Relaxed structures from a DFT study of these cases:
- SiH2I2 adsorbed on a full inhibitor layer of butanethiol (bound by BuSH → C4H9S* + ½ H2; 6.1 per nm²) on bare Cu(111)
- the reaction SiH2I2 → SiHI2* + H* at a full inhibitor layer of butanethiol (bound by BuSH → C4H9S* + ½ H2; 6.1 per nm²) on bare Cu(111)
- the reaction [C4H9S]* + SiH2I2 → I* + [C4H9S]SiH2I* at a full inhibitor layer of butanethiol (bound by BuSH → C4H9S* + ½ H2; 6.1 per nm²) on bare Cu(111)
- the reaction SiH2I2 → SiH2I* + I* at a full inhibitor layer of butanethiol (bound by BuSH → C4H9S* + ½ H2; 6.1 per nm²) on bare Cu(111)
- SiH2I2 adsorbed on a full inhibitor layer of butanethiol (bound by BuSH → C4H9S* + ½ H2; 6.1 per nm²), less one molecule per cell, on bare Cu(111)
- the reaction SiH2I2 → SiH2I* + I* at a full inhibitor layer of butanethiol (bound by BuSH → C4H9S* + ½ H2; 6.1 per nm²), less one molecule per cell, on bare Cu(111)

They can include metastable forms and reference structures, such as a clean host or a free molecule. Learned potentials proposed many of the starting structures, and made any amorphous part.

A slab (C36Cu108H83I2S9Si), relaxed in r2SCAN+rVV10 with the first 54 atoms held:
239
Lattice="13.0813 0 0 -6.5407 11.3288 0 0 0 32.5" pbc="T T F"
Cu 2.907 0 6
Cu 7.267 0 6
Cu 11.628 0 6
Cu 0.727 1.259 6
Cu 5.087 1.259 6
Cu 9.448 1.259 6
Cu -1.454 2.518 6
Cu 2.907 2.518 6
Cu 7.267 2.518 6
Cu 0.727 3.776 6
Cu 5.087 3.776 6
Cu 9.448 3.776 6
Cu -1.454 5.035 6
Cu 2.907 5.035 6
Cu 7.267 5.035 6
Cu -3.634 6.294 6
Cu 0.727 6.294 6
Cu 5.087 6.294 6
Cu -1.454 7.553 6
Cu 2.907 7.553 6
Cu 7.267 7.553 6
Cu -3.634 8.811 6
Cu 0.727 8.811 6
Cu 5.087 8.811 6
Cu -5.814 10.07 6
Cu -1.453 10.07 6
Cu 2.907 10.07 6
Cu 1.454 0 8.056
Cu 5.814 0 8.056
Cu 10.174 0 8.056
Cu -0.727 1.259 8.056
Cu 3.634 1.259 8.056
Cu 7.994 1.259 8.056
Cu 1.454 2.518 8.056
Cu 5.814 2.518 8.056
Cu 10.174 2.518 8.056
Cu -0.727 3.776 8.056
Cu 3.634 3.776 8.056
Cu 7.994 3.776 8.056
Cu -2.907 5.035 8.056
Cu 1.454 5.035 8.056
Cu 5.814 5.035 8.056
Cu -0.727 6.294 8.056
Cu 3.634 6.294 8.056
Cu 7.994 6.294 8.056
Cu -2.907 7.553 8.056
Cu 1.454 7.553 8.056
Cu 5.814 7.553 8.056
Cu -5.087 8.811 8.056
Cu -0.727 8.811 8.056
Cu 3.634 8.811 8.056
Cu -2.907 10.07 8.056
Cu 1.454 10.07 8.056
Cu 5.814 10.07 8.056
Cu 2.166 1.251 10.133
Cu 6.527 1.251 10.133
Cu 10.887 1.25 10.133
Cu -0.004 2.517 10.092
Cu 4.356 2.517 10.093
Cu 8.717 2.518 10.094
Cu 2.179 3.758 10.094
Cu 6.539 3.759 10.096
Cu 10.9 3.758 10.094
Cu -0.014 5.027 10.13
Cu 4.346 5.027 10.133
Cu 8.707 5.027 10.135
Cu -2.184 6.295 10.093
Cu 2.177 6.294 10.092
Cu 6.537 6.293 10.093
Cu -0.002 7.535 10.093
Cu 4.359 7.535 10.094
Cu 8.719 7.535 10.096
Cu -2.195 8.804 10.134
Cu 2.167 8.803 10.132
Cu 6.527 8.803 10.132
Cu -4.364 10.07 10.093
Cu -0.004 10.071 10.092
Cu 4.357 10.07 10.093
Cu -2.182 11.311 10.095
Cu 2.179 11.311 10.095
Cu 6.539 11.311 10.094
Cu 0.732 1.253 12.147
Cu 5.094 1.254 12.147
Cu 9.454 1.255 12.147
Cu -1.445 2.559 12.147
Cu 2.914 2.559 12.148
Cu 7.276 2.56 12.149
Cu 0.733 3.722 12.141
Cu 5.093 3.723 12.143
Cu 9.457 3.724 12.147
Cu -1.446 5.031 12.143
Cu 2.91 5.031 12.148
Cu 7.274 5.031 12.149
Cu 0.734 6.338 12.143
Cu 5.094 6.336 12.146
Cu -1.445 7.501 12.145
Cu 2.914 7.501 12.144
Cu 7.274 7.499 12.144
Cu -3.628 8.807 12.15
Cu 0.734 8.808 12.142
Cu 5.094 8.807 12.145
Cu -5.807 10.112 12.145
Cu -1.444 10.112 12.149
Cu 2.915 10.112 12.148
Cu -3.626 11.275 12.144
Cu 0.735 11.277 12.144
Cu 5.095 11.276 12.145
Cu -3.624 6.336 12.15
S 7.933 1.249 13.916
S 3.573 1.251 13.915
S 12.292 1.252 13.917
S 1.373 5.03 13.913
S 5.75 5.027 13.915
S 10.119 5.028 13.915
S -0.782 8.803 13.913
S 3.577 8.804 13.916
S 7.928 8.803 13.918
H 3.175 4.147 15.243
H 3.171 5.917 15.244
H -3.356 7.909 15.248
H 1.017 9.688 15.244
H 1.003 0.358 15.254
H 5.369 0.373 15.256
H 9.724 0.355 15.253
H 1.009 2.129 15.254
H 5.364 2.143 15.253
H 9.731 2.125 15.254
H -1.171 4.146 15.26
H 7.536 4.138 15.262
C 2.541 5.031 15.348
H -1.18 5.916 15.265
H 7.543 5.909 15.256
H 1.012 7.918 15.252
H 5.376 7.922 15.251
H -3.352 9.68 15.252
H 5.369 9.692 15.253
C 0.373 1.246 15.358
C 9.094 1.242 15.358
C 4.733 1.256 15.358
C -1.809 5.028 15.362
C 6.906 5.026 15.36
C -3.987 8.796 15.355
C 0.382 8.805 15.352
C 4.739 8.804 15.356
C 1.755 5.027 16.645
H 3.29 0.377 16.68
H 7.643 0.373 16.679
H 12.006 0.376 16.682
C -0.412 1.248 16.656
C 8.309 1.244 16.656
C 3.945 1.256 16.653
H -1.07 2.126 16.681
H 3.279 2.126 16.673
H 7.654 2.123 16.682
H 9.818 4.144 16.671
H 1.094 4.152 16.667
H 5.448 4.162 16.676
C -2.601 5.018 16.656
C 6.113 5.033 16.653
H -3.261 5.894 16.687
H 1.095 5.902 16.674
H 5.456 5.912 16.672
H -1.065 7.94 16.681
H 3.299 7.92 16.679
H 7.65 7.92 16.679
C -4.77 8.794 16.654
C -0.402 8.813 16.65
C 3.955 8.799 16.654
H -5.431 9.669 16.68
H -1.06 9.691 16.672
H 3.289 9.67 16.68
H -1.044 4.132 17.848
H 3.315 4.148 17.838
H 5.525 7.939 17.848
H 1.166 9.684 17.842
H 1.145 0.369 17.852
H 5.508 0.398 17.86
H 9.863 0.359 17.855
C 0.488 1.246 17.887
C 9.208 1.237 17.888
C 4.84 1.266 17.889
H 1.154 2.116 17.852
H 5.495 2.144 17.856
H 9.877 2.105 17.855
H 7.658 4.154 17.866
C -1.708 5.002 17.893
C 2.652 5.019 17.878
C 7.003 5.032 17.893
H -1.049 5.878 17.879
H 3.311 5.895 17.856
H 7.67 5.9 17.862
H -3.214 7.918 17.856
H 1.15 7.937 17.859
C -3.872 8.794 17.887
C 0.497 8.817 17.882
C 4.854 8.804 17.886
H -3.208 9.665 17.853
H 5.505 9.685 17.857
C 8.421 1.243 19.192
C -0.295 1.251 19.193
C 4.047 1.263 19.19
H 1.207 4.125 19.231
H 9.911 4.108 19.227
C -2.503 4.974 19.192
C 1.861 5 19.179
C 6.205 5.04 19.191
C -4.661 8.799 19.19
C -0.294 8.837 19.183
C 4.066 8.786 19.189
H 3.408 0.378 19.26
H 7.773 0.364 19.266
H 12.131 0.378 19.264
H -0.925 2.141 19.274
H 3.397 2.14 19.258
H 7.779 2.126 19.261
H 5.555 4.163 19.26
H -3.125 5.869 19.295
H 1.226 5.888 19.268
H 5.566 5.925 19.255
H 3.43 7.898 19.255
H 7.773 7.92 19.263
H -0.953 7.967 19.253
H -5.303 9.682 19.258
H -0.924 9.728 19.25
H 3.412 9.659 19.27
H 2.521 4.975 20.049
H 0.374 1.239 20.057
H 9.084 1.243 20.059
H 4.708 1.269 20.06
H -1.843 4.918 20.06
H 6.862 5.038 20.063
H -3.999 8.799 20.058
H 0.369 8.828 20.052
H 4.729 8.784 20.057
H -0.642 6.67 21.377
I 0.248 3.838 22.622
Si 0.088 6.271 22.595
I 2.274 7.351 22.559
H -0.617 6.699 23.819

A slab (C36Cu108H83I2S9Si), relaxed in r2SCAN+rVV10 with the first 54 atoms held:
239
Lattice="13.0813 0 0 -6.5407 11.3288 0 0 0 32.5" pbc="T T F"
Cu 2.907 0 6
Cu 7.267 0 6
Cu 11.628 0 6
Cu 0.727 1.259 6
Cu 5.087 1.259 6
Cu 9.448 1.259 6
Cu -1.454 2.518 6
Cu 2.907 2.518 6
Cu 7.267 2.518 6
Cu 0.727 3.776 6
Cu 5.087 3.776 6
Cu 9.448 3.776 6
Cu -1.454 5.035 6
Cu 2.907 5.035 6
Cu 7.267 5.035 6
Cu -3.634 6.294 6
Cu 0.727 6.294 6
Cu 5.087 6.294 6
Cu -1.454 7.553 6
Cu 2.907 7.553 6
Cu 7.267 7.553 6
Cu -3.634 8.811 6
Cu 0.727 8.811 6
Cu 5.087 8.811 6
Cu -5.814 10.07 6
Cu -1.453 10.07 6
Cu 2.907 10.07 6
Cu 1.454 0 8.056
Cu 5.814 0 8.056
Cu 10.174 0 8.056
Cu -0.727 1.259 8.056
Cu 3.634 1.259 8.056
Cu 7.994 1.259 8.056
Cu 1.454 2.518 8.056
Cu 5.814 2.518 8.056
Cu 10.174 2.518 8.056
Cu -0.727 3.776 8.056
Cu 3.634 3.776 8.056
Cu 7.994 3.776 8.056
Cu -2.907 5.035 8.056
Cu 1.454 5.035 8.056
Cu 5.814 5.035 8.056
Cu -0.727 6.294 8.056
Cu 3.634 6.294 8.056
Cu 7.994 6.294 8.056
Cu -2.907 7.553 8.056
Cu 1.454 7.553 8.056
Cu 5.814 7.553 8.056
Cu -5.087 8.811 8.056
Cu -0.727 8.811 8.056
Cu 3.634 8.811 8.056
Cu -2.907 10.07 8.056
Cu 1.454 10.07 8.056
Cu 5.814 10.07 8.056
Cu 2.167 1.249 10.131
Cu 6.527 1.249 10.131
Cu 10.888 1.249 10.131
Cu -0.002 2.516 10.09
Cu 4.358 2.516 10.091
Cu 8.719 2.516 10.091
Cu 2.179 3.757 10.091
Cu 6.54 3.758 10.092
Cu 10.9 3.758 10.092
Cu -0.014 5.025 10.13
Cu 4.347 5.025 10.131
Cu 8.708 5.025 10.131
Cu -2.182 6.293 10.091
Cu 2.178 6.293 10.089
Cu 6.539 6.293 10.091
Cu -0.001 7.534 10.091
Cu 4.36 7.534 10.091
Cu 8.72 7.534 10.092
Cu -2.194 8.802 10.131
Cu 2.167 8.802 10.13
Cu 6.528 8.802 10.131
Cu -4.363 10.069 10.091
Cu -0.002 10.07 10.091
Cu 4.358 10.069 10.091
Cu -2.181 11.31 10.092
Cu 2.179 11.31 10.093
Cu 6.539 11.31 10.092
Cu 0.732 1.251 12.143
Cu 5.093 1.252 12.143
Cu 9.453 1.252 12.144
Cu -1.444 2.557 12.14
Cu 2.916 2.557 12.141
Cu 7.277 2.557 12.142
Cu 0.735 3.719 12.139
Cu 5.096 3.721 12.141
Cu 9.457 3.721 12.141
Cu -1.448 5.028 12.143
Cu 2.912 5.028 12.141
Cu 7.273 5.028 12.143
Cu -3.625 6.334 12.141
Cu 0.736 6.335 12.139
Cu 5.096 6.334 12.141
Cu -1.445 7.498 12.141
Cu 2.916 7.498 12.139
Cu 7.276 7.497 12.142
Cu -3.628 8.805 12.143
Cu 0.733 8.805 12.141
Cu 5.093 8.805 12.142
Cu -5.805 10.109 12.141
Cu -1.444 10.11 12.141
Cu 2.917 10.109 12.143
Cu -3.625 11.274 12.142
Cu 0.736 11.274 12.143
Cu 5.096 11.274 12.143
S 3.571 1.25 13.911
S 7.928 1.246 13.913
S 12.289 1.247 13.913
S 1.378 5.025 13.906
S 5.749 5.025 13.911
S 10.109 5.026 13.911
S -0.789 8.799 13.91
S 3.569 8.802 13.912
S 7.932 8.799 13.912
H 0.979 0.313 15.249
H 9.72 0.336 15.24
H 1.029 2.083 15.249
H 3.187 4.141 15.227
H -3.348 7.901 15.237
H 0.995 7.884 15.244
H 5.381 7.934 15.242
H 1.021 9.656 15.247
H 5.355 9.704 15.249
H 5.361 0.358 15.252
H 5.367 2.129 15.252
H 9.729 2.107 15.259
H -1.178 4.14 15.251
H 7.528 4.116 15.255
C 2.542 5.016 15.345
H -1.186 5.911 15.26
H 3.163 5.912 15.255
H 7.551 5.887 15.254
H -3.357 9.672 15.261
C 0.371 1.216 15.353
C 4.731 1.245 15.355
C 9.092 1.224 15.354
C -1.815 5.022 15.357
C 6.906 5.01 15.357
C -3.985 8.782 15.353
C 0.376 8.779 15.35
C 4.735 8.809 15.351
C 1.757 4.984 16.642
C -0.409 8.789 16.648
H 7.65 0.339 16.676
H 3.283 0.375 16.679
H 11.979 0.388 16.677
C -0.411 1.238 16.653
C 3.945 1.249 16.652
C 8.309 1.216 16.653
H -1.039 2.137 16.685
H 3.286 2.125 16.675
H 7.649 2.09 16.686
H 1.116 4.095 16.657
H 9.819 4.133 16.669
H 5.441 4.157 16.673
C -2.606 5.011 16.652
C 6.116 5.021 16.652
H 1.079 5.845 16.68
H -3.27 5.883 16.68
H 5.47 5.907 16.677
H -1.082 7.923 16.674
H 3.313 7.902 16.679
H 7.666 7.875 16.673
C -4.768 8.76 16.652
C 3.954 8.792 16.651
H -5.442 9.625 16.685
H -1.056 9.674 16.674
H 3.275 9.653 16.68
H 1.118 0.3 17.842
H 9.873 0.336 17.844
H 1.189 2.045 17.846
H -1.042 4.138 17.847
H 3.344 4.133 17.82
H -3.197 7.899 17.846
H 5.546 7.958 17.837
H -3.213 9.646 17.849
H 1.17 9.635 17.844
H 5.493 9.704 17.85
H 5.506 0.377 17.851
C 0.493 1.2 17.882
C 4.843 1.25 17.885
C 9.213 1.21 17.883
H 5.503 2.124 17.852
H 9.875 2.083 17.85
H 7.653 4.114 17.856
C -1.712 5.005 17.888
C 2.658 4.986 17.873
C 7.011 5.002 17.887
H -1.058 5.885 17.869
H 3.293 5.879 17.858
H 7.692 5.861 17.855
H 1.131 7.888 17.856
C -3.866 8.766 17.883
C 0.49 8.776 17.881
C 4.859 8.811 17.88
C -0.285 1.229 19.191
C 4.055 1.248 19.189
C 8.431 1.206 19.191
H 1.247 4.034 19.221
H 9.918 4.105 19.23
C 1.873 4.929 19.176
C -2.506 4.979 19.188
C 6.22 5.021 19.189
C -4.65 8.756 19.189
C -0.302 8.803 19.182
C 4.077 8.775 19.187
H -0.924 9.701 19.247
H 7.791 0.321 19.264
H 3.408 0.368 19.256
H 12.112 0.379 19.263
H -0.884 2.141 19.276
H 3.414 2.131 19.265
H 7.782 2.084 19.265
H 5.557 4.155 19.261
H 1.21 5.796 19.276
H -3.136 5.868 19.284
H 5.595 5.917 19.258
H -0.969 7.939 19.252
H 3.461 7.874 19.254
H 7.794 7.87 19.26
H -5.3 9.632 19.266
H 3.405 9.635 19.271
H 2.536 4.917 20.043
H 0.387 1.192 20.052
H 4.719 1.241 20.057
H 9.099 1.208 20.055
H -1.844 4.936 20.056
H 6.882 5.008 20.058
H -3.982 8.758 20.054
H 0.361 8.79 20.051
H 4.745 8.786 20.051
H -0.739 6.718 21.496
I 2.25 7.344 22.52
I 0.199 3.84 22.594
Si 0.061 6.275 22.655
H -0.564 6.668 23.933

A slab (C36Cu108H83I2S9Si), relaxed in r2SCAN+rVV10 with the first 54 atoms held:
239
Lattice="13.0813 0 0 -6.5407 11.3288 0 0 0 32.5" pbc="T T F"
Cu 2.907 0 6
Cu 7.267 0 6
Cu 11.628 0 6
Cu 0.727 1.259 6
Cu 5.087 1.259 6
Cu 9.448 1.259 6
Cu -1.454 2.518 6
Cu 2.907 2.518 6
Cu 7.267 2.518 6
Cu 0.727 3.776 6
Cu 5.087 3.776 6
Cu 9.448 3.776 6
Cu -1.454 5.035 6
Cu 2.907 5.035 6
Cu 7.267 5.035 6
Cu -3.634 6.294 6
Cu 0.727 6.294 6
Cu 5.087 6.294 6
Cu -1.454 7.553 6
Cu 2.907 7.553 6
Cu 7.267 7.553 6
Cu -3.634 8.811 6
Cu 0.727 8.811 6
Cu 5.087 8.811 6
Cu -5.814 10.07 6
Cu -1.453 10.07 6
Cu 2.907 10.07 6
Cu 1.454 0 8.056
Cu 5.814 0 8.056
Cu 10.174 0 8.056
Cu -0.727 1.259 8.056
Cu 3.634 1.259 8.056
Cu 7.994 1.259 8.056
Cu 1.454 2.518 8.056
Cu 5.814 2.518 8.056
Cu 10.174 2.518 8.056
Cu -0.727 3.776 8.056
Cu 3.634 3.776 8.056
Cu 7.994 3.776 8.056
Cu -2.907 5.035 8.056
Cu 1.454 5.035 8.056
Cu 5.814 5.035 8.056
Cu -0.727 6.294 8.056
Cu 3.634 6.294 8.056
Cu 7.994 6.294 8.056
Cu -2.907 7.553 8.056
Cu 1.454 7.553 8.056
Cu 5.814 7.553 8.056
Cu -5.087 8.811 8.056
Cu -0.727 8.811 8.056
Cu 3.634 8.811 8.056
Cu -2.907 10.07 8.056
Cu 1.454 10.07 8.056
Cu 5.814 10.07 8.056
Cu 2.137 1.228 10.109
Cu 10.881 1.237 10.129
Cu 6.537 1.26 10.12
Cu -0.01 2.496 10.123
Cu 4.337 2.502 10.07
Cu 8.716 2.508 10.115
Cu 2.169 3.742 10.087
Cu 10.896 3.749 10.094
Cu 6.554 3.752 10.117
Cu -0.005 5.024 10.098
Cu 4.349 5 10.104
Cu 8.73 5.046 10.105
Cu -2.192 6.297 10.108
Cu 2.171 6.272 10.069
Cu 6.524 6.292 10.098
Cu 0.002 7.546 10.107
Cu 4.356 7.536 10.105
Cu -2.192 8.808 10.107
Cu 2.16 8.798 10.102
Cu -4.383 10.034 10.103
Cu 0.002 10.06 10.094
Cu 4.365 10.053 10.105
Cu -2.178 11.324 10.103
Cu 2.176 11.319 10.1
Cu 6.542 11.295 10.121
Cu 8.685 7.519 10.176
Cu 6.526 8.777 10.174
Cu 7.248 0.01 12.11
Cu 5.085 1.297 12.146
Cu 2.845 2.447 12.109
Cu 0.74 3.738 12.127
Cu 5.159 3.761 12.118
Cu 9.407 3.802 12.107
Cu 2.905 4.994 12.121
Cu -1.39 5.057 12.098
Cu 7.278 5.062 12.113
Cu 5.039 6.228 12.126
Cu 0.74 6.36 12.131
Cu -1.428 7.534 12.114
Cu 2.893 7.497 12.071
Cu -3.609 8.779 12.133
Cu 2.889 10.122 12.107
Cu -1.44 10.155 12.143
Cu -3.578 11.282 12.084
Cu 5.086 11.282 12.133
Cu 0.658 1.26 12.242
Cu 9.466 1.29 12.192
Cu -1.471 2.595 12.163
Cu 7.295 2.563 12.247
Cu 0.773 8.847 12.183
Cu 7.24 9.968 12.214
Cu -3.576 6.265 12.273
Cu 5.016 8.787 12.276
Cu 7.201 7.467 12.429
H 6.425 8.837 13.142
H 4.643 5.825 13.753
S 4.243 2.674 13.868
S 1.464 5.16 13.889
S -0.73 8.929 13.87
S 3.275 8.944 13.941
S -4.804 11.179 13.865
S 8.088 1.283 14.002
S 11.869 1.343 13.976
S -2.385 4.636 14.003
Si 6.182 6.07 14.13
I -4.037 7.687 14.495
H -0.027 3.155 15.003
H 4.521 0.616 15.079
H 3.009 6.508 15.129
H -1.439 6.572 15.112
H 3.141 10.982 15.141
H 0.819 1.63 15.23
H 5.911 1.685 15.248
S 6.837 4.332 15.212
C 4.823 1.645 15.273
C -0.157 2.112 15.289
H 3.328 4.773 15.338
C 2.55 5.542 15.337
H 8.998 3.034 15.362
C -1.566 5.526 15.399
C 3.609 10.039 15.406
H 0.638 10.174 15.371
H 4.69 10.179 15.415
H 9.932 1.552 15.498
C 8.923 1.959 15.52
H -0.576 5.075 15.452
C 0.109 9.224 15.479
H -3.351 10.242 15.512
H 0.844 8.423 15.573
C -4.219 10.899 15.588
H 2.639 0.552 15.932
I 5.624 7.492 16.123
H 7.405 9.419 16.078
H 3.167 2.349 16.464
H -1.553 10.092 16.514
C -5.256 10.318 16.52
C 4.255 2.222 16.558
C 1.767 5.552 16.635
H -1.521 8.345 16.573
C -0.885 9.235 16.629
H -6.089 11.014 16.648
C -0.776 1.961 16.667
H 4.659 3.23 16.682
H 1.119 4.673 16.668
C -2.315 5.374 16.708
H -3.176 6.046 16.713
H 1.102 6.423 16.659
H 3.064 8.402 16.714
C 3.094 9.495 16.734
H 7.989 0.512 16.801
H 11.847 0.969 16.759
C 8.189 1.589 16.796
H 7.213 2.078 16.81
H 11.494 2.684 16.783
H 10.365 4.359 16.778
H 7.725 5.924 16.786
C 7.445 4.874 16.852
H 2.069 9.819 16.891
H 8.363 4.311 16.993
H 4.191 0.362 17.623
H 1.016 1.377 17.702
H 0.745 3.099 17.698
H -3.861 9.203 17.704
H 4.997 9.8 17.693
C 4.562 1.376 17.788
C 0.234 2.137 17.798
H 3.284 4.642 17.845
H 5.52 5.078 17.779
H 3.374 6.384 17.799
H -0.949 6.606 17.835
H 5.645 1.273 17.908
C 2.672 5.548 17.865
C -1.451 5.639 17.935
C -4.62 9.978 17.868
C 3.939 9.952 17.921
H 9.969 1.555 18.009
C 6.494 4.643 18.012
H -0.655 4.893 17.984
C -0.212 9.298 17.998
C 8.956 1.952 18.069
H 9.076 3.036 18.143
H 0.508 8.475 18.085
H 0.374 10.22 18.072
H 3.813 11.027 18.061
H 6.338 3.57 18.162
H -4.082 10.853 18.25
H 6.908 8.644 18.6
C 7.475 9.517 18.932
H 2.861 2.016 18.973
C 3.949 1.946 19.06
H 7.247 6.327 19.108
H 3.794 8.153 19.12
H -1.819 8.349 19.107
H -1.868 10.108 19.143
C -0.412 2.041 19.173
C -2.258 5.608 19.224
C 1.906 5.618 19.18
H -3.063 6.348 19.205
H 1.276 6.51 19.227
C -1.199 9.246 19.156
C 3.586 9.223 19.21
H 6.759 10.306 19.172
H 8.176 0.354 19.315
H 12.159 1.081 19.3
C 8.283 1.441 19.337
H -1.155 2.829 19.316
H 4.322 2.953 19.262
H 1.257 4.749 19.313
C 7.024 5.271 19.297
H 10.358 4.629 19.372
H 7.285 1.869 19.463
H 2.525 9.331 19.454
H 7.974 4.802 19.574
H 4.177 1.325 19.929
H -5.087 9.249 19.856
H 0.329 2.131 19.971
H 2.591 5.65 20.031
H -1.631 5.812 20.095
H -0.68 9.24 20.117
H 4.164 9.603 20.055
H 8.867 1.698 20.223
H 5.083 5.624 20.186
C 6.035 5.154 20.449
H 5.832 4.109 20.693
H 6.41 5.639 21.351
